Relaxed surfaces of PTe23Y2Sn10In12 (Imm2)

Miller indices refer to the conventional cell with roughly a = 8.8 Å, b = 12.4 Å, c = 26.4 Å. A slab's termination, or an adsorbate's site, needn't be the most stable one. Unless it was free, the lattice is the bulk crystal's, which may come from another functional.

A (010) slab (24 In, 2 P, 20 Sn, 46 Te and 4 Y atoms), relaxed in r2SCAN+rVV10 with the first 24 atoms held:
96
Lattice="8.8154 0 0 0 26.5961 0 0 0 27.8673" pbc="T T F"
Sn 0 26.583 13.727
Te 2.213 2.249 13.94
Te 6.603 2.249 13.94
Sn 0 4.418 13.927
In 4.408 4.431 13.896
Te 2.217 6.661 13.93
Te 6.599 6.661 13.93
In 0 8.819 13.937
Sn 4.408 8.892 13.922
In 0 13.336 13.901
Te 2.195 15.547 13.927
Te 6.62 15.547 13.927
Sn 4.408 17.716 13.94
Te 2.191 19.959 13.937
Te 6.624 19.959 13.937
In 4.408 22.117 13.93
Sn 0 22.19 13.945
Te 2.226 24.397 13.866
Te 6.59 24.397 13.866
In 4.408 0.038 13.966
Te 2.182 11.099 14.001
Te 6.633 11.099 14.001
In 0 17.729 13.971
Sn 4.408 13.285 14.141
In 4.408 0.233 7.615
Te 2.24 2.452 7.589
Te 6.575 2.452 7.589
In 0 8.813 7.593
Sn 0 4.74 7.703
Te 2.358 6.751 7.698
Te 6.457 6.751 7.698
Te 2.193 24.407 7.676
Te 6.623 24.407 7.676
Sn 0 22.482 7.844
In 4.408 4.46 7.989
Sn 0 26.474 7.974
Sn 2.002 2.139 10.588
Sn 6.813 2.139 10.588
In 2.27 6.742 10.611
In 6.545 6.742 10.611
Te 0 13.064 10.55
Te 0 4.602 10.692
Y 2.121 24.54 10.678
Y 6.695 24.54 10.678
P 0 26.541 10.666
Te 4.408 0.016 10.768
Te 0 8.871 10.785
Te 0 22.338 10.786
Te 4.408 4.521 10.873
Te 4.408 8.956 10.882
Te 4.408 13.138 10.852
In 2.158 15.364 10.905
In 6.658 15.364 10.905
Te 4.408 17.672 10.868
Te 0 17.752 10.908
Sn 2.259 19.793 10.945
Sn 6.557 19.793 10.945
Te 4.408 22.385 10.933
In 2.206 11.128 11.017
In 6.609 11.128 11.017
Sn 2.149 6.495 16.922
Sn 6.667 6.495 16.922
Te 0 9.087 16.935
In 2.202 24.426 16.851
In 6.614 24.426 16.851
In 2.25 2.066 16.962
In 6.565 2.066 16.962
Te 0 4.374 16.999
Te 4.408 4.454 16.96
Te 0 17.819 16.994
Te 0 22.254 16.986
Te 0 26.436 17.015
Te 4.408 9.04 17.082
Te 0 13.314 17.1
Te 4.408 22.169 17.083
Y 2.287 11.242 17.189
Y 6.528 11.242 17.189
P 4.408 13.243 17.201
Te 4.408 17.9 17.176
Sn 2.405 15.437 17.279
Sn 6.41 15.437 17.279
In 2.138 20.04 17.257
In 6.678 20.04 17.257
Te 4.408 26.362 17.317
Sn 4.408 13.176 19.893
In 0 17.758 19.879
Sn 4.408 9.184 20.023
Te 2.215 11.109 20.191
Te 6.601 11.109 20.191
Sn 4.408 18.038 20.164
Te 2.049 20.049 20.169
Te 6.766 20.049 20.169
In 0 13.531 20.252
Te 2.168 15.75 20.279
Te 6.648 15.75 20.279
In 4.408 22.111 20.274

A (010) slab (24 In, 2 P, 20 Sn, 46 Te and 4 Y atoms), relaxed in r2SCAN+rVV10 with the first 48 atoms held:
96
Lattice="8.8154 0 0 0 26.5961 0 0 0 24.8834" pbc="T T F"
Sn 4.408 13.285 10.568
In 4.408 0.038 10.743
Te 2.182 11.099 10.708
Te 6.633 11.099 10.708
In 0 17.729 10.738
Te 2.213 2.249 10.769
Te 6.603 2.249 10.769
Sn 0 4.418 10.782
In 4.408 4.431 10.813
Te 2.217 6.661 10.779
Te 6.599 6.661 10.779
In 0 8.819 10.772
Sn 4.408 8.892 10.787
In 0 13.336 10.808
Te 2.195 15.547 10.782
Te 6.62 15.547 10.782
Sn 4.408 17.716 10.769
Te 2.191 19.959 10.772
Te 6.624 19.959 10.772
In 4.408 22.117 10.779
Sn 0 22.19 10.764
Te 2.226 24.397 10.843
Te 6.59 24.397 10.843
Sn 0 26.583 10.982
Sn 2.02 2.129 13.901
Sn 6.795 2.129 13.901
Te 4.408 4.408 13.901
Te 0 4.455 13.901
In 2.245 6.654 13.901
In 6.571 6.654 13.901
Te 0 8.877 13.901
Te 4.408 8.916 13.901
In 2.208 11.084 13.901
In 6.608 11.084 13.901
Te 0 13.255 13.901
Te 4.408 13.264 13.901
In 2.213 15.403 13.901
In 6.603 15.403 13.901
Te 4.408 17.718 13.901
Te 0 17.753 13.901
Sn 2.224 19.859 13.901
Sn 6.591 19.859 13.901
Te 0 22.312 13.901
Te 4.408 22.37 13.901
Y 2.074 24.574 13.901
Y 6.741 24.574 13.901
P 0 26.544 13.901
Te 4.408 26.581 13.901
Te 0 13.323 7.45
Te 4.408 26.316 7.426
Te 4.408 22.114 7.475
Te 0 9.205 7.624
Te 4.408 9.162 7.574
Te 4.408 17.844 7.631
Te 0 22.198 7.624
Te 0 26.304 7.65
In 2.198 2.018 7.686
In 6.617 2.018 7.686
Te 0 4.428 7.685
Te 0 17.913 7.668
Te 4.408 4.476 7.775
Sn 2.18 6.515 7.769
Sn 6.636 6.515 7.769
Y 2.28 11.294 7.79
Y 6.536 11.294 7.79
Sn 2.469 15.359 7.793
Sn 6.346 15.359 7.793
In 2.164 19.966 7.817
In 6.651 19.966 7.817
In 2.25 24.314 7.829
In 6.566 24.314 7.829
P 4.408 13.298 7.885
Sn 0 26.568 16.604
In 4.408 4.461 16.816
In 0 8.892 16.843
In 0 13.291 16.815
In 0 17.624 16.809
Sn 0 4.45 16.886
Sn 4.408 8.887 16.889
Sn 4.408 13.276 16.859
Sn 4.408 17.738 16.898
Sn 0 22.252 16.861
In 4.408 0.128 17.01
Te 2.263 6.764 17.049
Te 6.553 6.764 17.049
Te 2.128 19.778 17.039
Te 6.687 19.778 17.039
In 4.408 22.117 16.978
Te 2.171 24.45 16.96
Te 6.645 24.45 16.96
Te 2.199 2.413 17.084
Te 6.616 2.413 17.084
Te 2.104 11.168 17.104
Te 6.711 11.168 17.104
Te 2.089 15.456 17.12
Te 6.726 15.456 17.12

A (103) slab (24 In, 2 P, 20 Sn, 46 Te and 4 Y atoms), relaxed in r2SCAN+rVV10 with the first 48 atoms held:
96
Lattice="12.5018 0 0 -6.2509 18.7534 0 0 0 25.0139" pbc="T T F"
Y 6.251 6.293 10.692
Te 6.251 9.36 10.816
Te 3.119 0.071 10.892
Te 9.383 0.071 10.892
In 3.093 3.187 10.895
Te 6.251 3.225 10.932
In 9.409 3.187 10.895
In 0 6.34 10.917
Te 3.193 6.312 10.924
Te 9.309 6.312 10.924
Sn -3.114 9.446 10.902
Te 0 9.429 10.886
Sn 3.114 9.446 10.902
Te -3.122 12.573 10.922
In 0 12.558 10.947
Te 3.122 12.573 10.922
Sn -3.119 15.727 10.932
Te 0 15.7 10.906
Sn 3.119 15.727 10.932
Te 6.251 15.725 10.931
In 0 0.161 11.006
Te 0 3.245 10.952
Sn 6.251 12.667 10.969
Sn 6.251 0.021 11.113
Te 6.251 6.21 13.901
Y 6.251 3.002 14.002
In 0 3.227 14.048
Te 3.193 3.234 14.019
Te 9.309 3.234 14.019
Te 0 6.349 14.039
Te -3.122 9.483 14.029
In 0 9.508 14.015
Te 3.122 9.483 14.029
In -3.088 12.609 14.048
In 3.088 12.609 14.048
Te 6.251 12.593 14.031
Te -3.132 15.704 14.03
Te 3.132 15.704 14.03
Sn 0 15.925 13.978
Te 0 0.13 14.071
Sn 3.332 0.115 14.056
P 6.251 0.143 14.083
Sn 9.169 0.115 14.056
In 3.129 6.39 14.08
In 9.373 6.39 14.08
Sn 6.251 9.53 14.123
Te 0 12.626 14.065
In 6.251 15.819 14.119
Te 3.114 3.2 7.736
Te 9.387 3.2 7.736
Te 3.239 9.557 7.739
Te 9.263 9.557 7.739
Te 6.251 12.33 7.749
Te 0 12.629 7.669
Te -3.09 15.656 7.678
Te 3.09 15.656 7.678
Te 0 0.036 7.819
In 0 9.48 7.838
Te 0 18.654 7.78
In 3.17 0.09 7.914
In 9.332 0.09 7.914
Sn 6.251 3.641 7.881
Te 0 6.372 7.859
Y 6.251 9.154 7.883
In 0 15.689 7.943
Sn 6.251 15.775 7.943
In 0 3.305 7.952
Sn 3.28 6.33 7.954
Sn 9.222 6.33 7.954
P 6.251 6.352 7.978
In -3.151 12.654 7.975
In 3.151 12.654 7.975
Y 6.251 0.078 16.775
Sn 6.251 6.484 16.916
In 0 0.112 17.039
Te 6.251 3.113 17.04
Sn 3.105 3.213 16.992
Sn 9.397 3.213 16.992
In 0 6.32 17.021
Sn -3.097 9.502 16.995
Sn 3.097 9.502 16.995
Sn 0 12.545 17.044
In 6.251 12.779 17.046
In -3.14 15.721 17.026
In 3.14 15.721 17.026
Te 0 9.451 17.111
Te 6.251 9.527 17.106
Te 3.235 0.092 17.199
Te 9.267 0.092 17.199
Te 0 3.182 17.196
Te 3.133 6.369 17.151
Te 9.369 6.369 17.151
Te -3.143 12.634 17.188
Te 3.143 12.634 17.188
Te 0 15.819 17.193
Te 6.251 15.827 17.374

A (011) slab (12 In, 1 P, 10 Sn, 23 Te and 2 Y atoms), relaxed in r2SCAN+rVV10 with the first 20 atoms held:
48
Lattice="8.8154 0 0 4.4077 14.6939 0 0 0 28.4618" pbc="T T F"
Te 2.213 6.021 12.307
Te 6.603 6.021 12.307
Te 4.408 13.387 12.306
Te 8.815 13.352 12.322
In 4.408 4.009 13.224
In 6.571 11.34 13.268
In 11.06 11.34 13.268
Sn 8.815 4.065 13.463
Te 4.408 9.307 14.223
Te 8.815 9.35 14.203
Te 2.226 2.028 14.267
Te 6.59 2.028 14.267
Sn 4.408 14.69 15.133
Sn 6.795 7.245 15.193
Sn 10.836 7.245 15.193
In 8.815 14.63 15.178
Te 4.408 5.305 16.105
P 8.815 5.271 16.12
Te 6.599 12.675 16.09
Te 11.032 12.675 16.09
Sn 6.609 8.667 7.802
Sn 11.021 8.667 7.802
Te 8.815 6.753 8.435
Te 4.408 6.851 8.512
In 8.815 12.07 9.424
In 2.199 4.535 9.61
In 6.616 4.535 9.61
Te 4.408 2.35 10.425
Te 6.568 10.057 10.375
Te 11.063 10.057 10.375
Te 8.815 2.475 10.494
Sn 8.815 8.092 11.217
In 4.408 8.017 11.387
In 2.17 0.748 11.596
In 6.646 0.748 11.596
In 4.408 10.586 16.818
Sn 8.815 10.622 16.888
Y 2.137 3.402 17.132
Y 6.679 3.402 17.132
Te 4.408 1.436 17.724
Te 8.815 1.413 17.994
Te 6.587 8.885 17.973
Te 11.044 8.885 17.973
Sn 8.815 6.438 18.531
In 4.408 6.849 18.727
Te 2.181 4.778 19.812
Te 6.634 4.778 19.812
Sn 8.815 2.922 20.481

A (101) slab (24 In, 2 P, 20 Sn, 46 Te and 4 Y atoms), relaxed in r2SCAN+rVV10 with the first 40 atoms held:
96
Lattice="12.5018 0 0 -6.2509 14.0095 0 0 0 30.6964" pbc="T T F"
Te 3.129 4.216 11.883
In 6.251 4.214 11.912
Te 9.373 4.216 11.883
Sn 0 4.321 11.882
Sn -3.332 11.248 11.878
Sn 3.332 11.248 11.878
Te 0 11.269 11.885
P 6.251 11.285 11.89
Sn 6.251 8.579 13.122
Te 0 1.293 13.222
Sn 3.137 1.409 13.26
Te 6.251 1.386 13.253
Sn 9.365 1.409 13.26
Te -3.119 8.405 13.267
Te 3.119 8.405 13.267
In 0 8.547 13.295
Y 6.251 12.502 14.479
Te 0 5.621 14.657
In 3.163 5.643 14.664
In 9.339 5.643 14.664
Te 6.251 5.665 14.671
Te -3.193 12.623 14.679
In 0 12.645 14.659
Te 3.193 12.623 14.679
Te 3.129 2.837 16.042
Te 9.373 2.837 16.042
In 6.251 2.853 16.018
In -3.093 9.813 16.046
In 3.093 9.813 16.046
Sn 0 2.921 16.105
Te 0 9.89 16.072
Te 6.251 9.864 16.063
Te 6.251 0.037 17.449
Te -3.119 7.024 17.434
Te 3.119 7.024 17.434
Te 6.251 13.86 17.388
In 3.122 0.092 17.467
In 9.38 0.092 17.467
In 0 7.155 17.496
Sn 6.251 7.077 17.654
Te 3.142 5.573 7.614
Te 9.36 5.573 7.614
Te 6.251 12.597 7.714
Te 0 12.669 7.674
In -3.118 12.523 7.789
In 3.118 12.523 7.789
Sn 0 5.4 7.883
In 6.251 5.436 7.85
Te -3.051 9.758 9.048
Te 3.051 9.758 9.048
Te 0 2.699 9.084
Te 6.251 2.679 9.079
In 3.157 3.023 9.146
In 9.345 3.023 9.146
In 0 10.149 9.192
Sn 6.251 10.152 9.393
Sn 3.138 6.985 10.288
Sn 9.363 6.985 10.288
Te 0 6.992 10.378
In 0 13.971 10.387
Te 3.065 0.009 10.466
Te 9.437 0.009 10.466
Te 6.251 6.939 10.51
Y 6.251 13.79 10.503
Te 0 4.284 18.851
In 0 11.222 18.932
Y 6.251 11.153 18.859
Te -3.158 11.335 18.913
Te 3.158 11.335 18.913
Sn 3.133 4.277 18.973
Te 6.251 4.271 19.002
Sn 9.369 4.277 18.973
P 6.251 8.59 19.992
Te 3.163 1.409 20.223
Te 9.339 1.409 20.223
Sn -3.337 8.455 20.31
Te 0 8.503 20.262
Sn 3.337 8.455 20.31
In 6.251 1.294 20.392
Sn 0 1.578 20.419
In 0 5.549 21.617
Te 0 12.504 21.642
Te 6.251 12.523 21.614
Sn 6.251 5.428 21.732
Te 3.088 5.691 21.702
Te 9.414 5.691 21.702
Sn -3.124 12.363 21.727
Sn 3.124 12.363 21.727
Y 6.251 9.666 22.399
In 3.116 2.913 22.834
In 9.386 2.913 22.834
Te 0 2.81 23.104
Te 6.251 2.796 23.055
Te -3.363 9.677 23.096
Te 3.363 9.677 23.096
In 0 9.661 23.169

A (013) slab (24 In, 2 P, 20 Sn, 46 Te and 4 Y atoms), relaxed in r2SCAN+rVV10 with the first 36 atoms held:
96
Lattice="8.8154 0 0 4.4077 22.9891 0 0 0 29.7637" pbc="T T F"
Te 8.815 5.16 12.834
Te 4.408 5.127 12.881
Te 2.182 8.827 12.949
Te 6.633 8.827 12.949
Te 2.217 1.213 12.991
Te 6.599 1.213 12.991
Te 4.408 12.684 13.031
Te 8.815 12.679 13.038
Te 6.62 16.549 12.972
Te 11.01 16.549 12.972
Te 4.408 20.38 12.984
Te 8.815 20.352 13.023
Sn 4.408 7.615 14.795
In 8.815 7.56 14.847
In 2.208 11.423 14.809
In 6.608 11.423 14.809
In 8.815 15.248 14.761
Sn 4.408 22.902 14.819
In 8.815 22.884 14.79
Sn 2.183 3.708 14.882
Sn 6.632 3.708 14.882
Sn 4.408 15.415 14.941
Sn 6.428 19.034 14.882
Sn 11.203 19.034 14.882
Te 4.408 2.489 16.601
Te 8.815 2.469 16.629
Te 2.217 6.318 16.611
Te 6.599 6.318 16.611
Te 8.815 10.146 16.609
Te 4.408 10.169 16.577
Te 6.633 14.037 16.643
Te 10.998 14.037 16.643
Te 8.815 17.794 16.631
Te 6.62 21.658 16.595
Te 11.01 21.658 16.595
P 4.408 17.773 16.661
Sn 11.004 16.616 7.953
Sn 4.464 5.364 8.069
Sn 6.258 8.685 8.056
Te 2.22 3.89 9.33
Te 6.676 3.827 9.36
Te 6.528 11.365 9.357
Te 4.341 15.272 9.441
Te 8.787 7.836 9.457
Te 6.639 19.138 9.506
Te 10.966 19.12 9.491
Te 8.869 22.827 9.495
Te 10.932 11.619 9.563
Te 8.87 15.421 9.603
Te 4.42 22.858 9.634
P 4.493 7.537 9.659
Sn 4.422 2.479 10.933
Y 2.341 6.409 10.999
Y 6.569 6.36 11.047
In 8.753 10.354 11.01
Sn 4.437 17.852 11.033
In 6.701 21.636 10.966
Sn 4.313 10.285 11.101
In 11.033 14.06 11.13
In 8.764 17.962 11.107
In 10.987 21.776 11.163
In 8.837 2.324 11.268
In 6.569 13.971 11.286
Sn 4.4 12.638 18.21
Y 6.434 16.686 18.217
In 2.187 8.828 18.316
Y 11.162 16.644 18.319
Sn 4.421 20.459 18.318
Sn 8.863 4.952 18.415
In 6.667 8.865 18.447
In 8.778 12.636 18.386
In 8.802 20.508 18.428
In 6.602 1.162 18.536
In 4.377 4.945 18.493
In 2.252 1.245 18.558
Te 4.492 7.622 20.145
Te 8.868 15.323 20.053
Te 2.251 3.773 20.166
Te 4.433 15.27 20.223
Te 4.485 22.871 20.228
Te 6.601 3.94 20.3
Te 8.837 7.659 20.338
Te 6.633 11.364 20.273
Te 6.612 18.932 20.299
Te 11.035 19.031 20.274
Te 10.995 11.451 20.393
Te 8.791 22.97 20.468
Sn 10.905 14.101 21.71
Sn 6.574 6.424 21.825
Sn 4.376 17.767 21.82
Sn 8.71 10.148 21.888
In 4.49 10.032 22.14
In 8.863 17.678 22.126
In 11.126 21.721 22.112
In 4.365 2.65 22.158
In 6.541 21.613 22.169
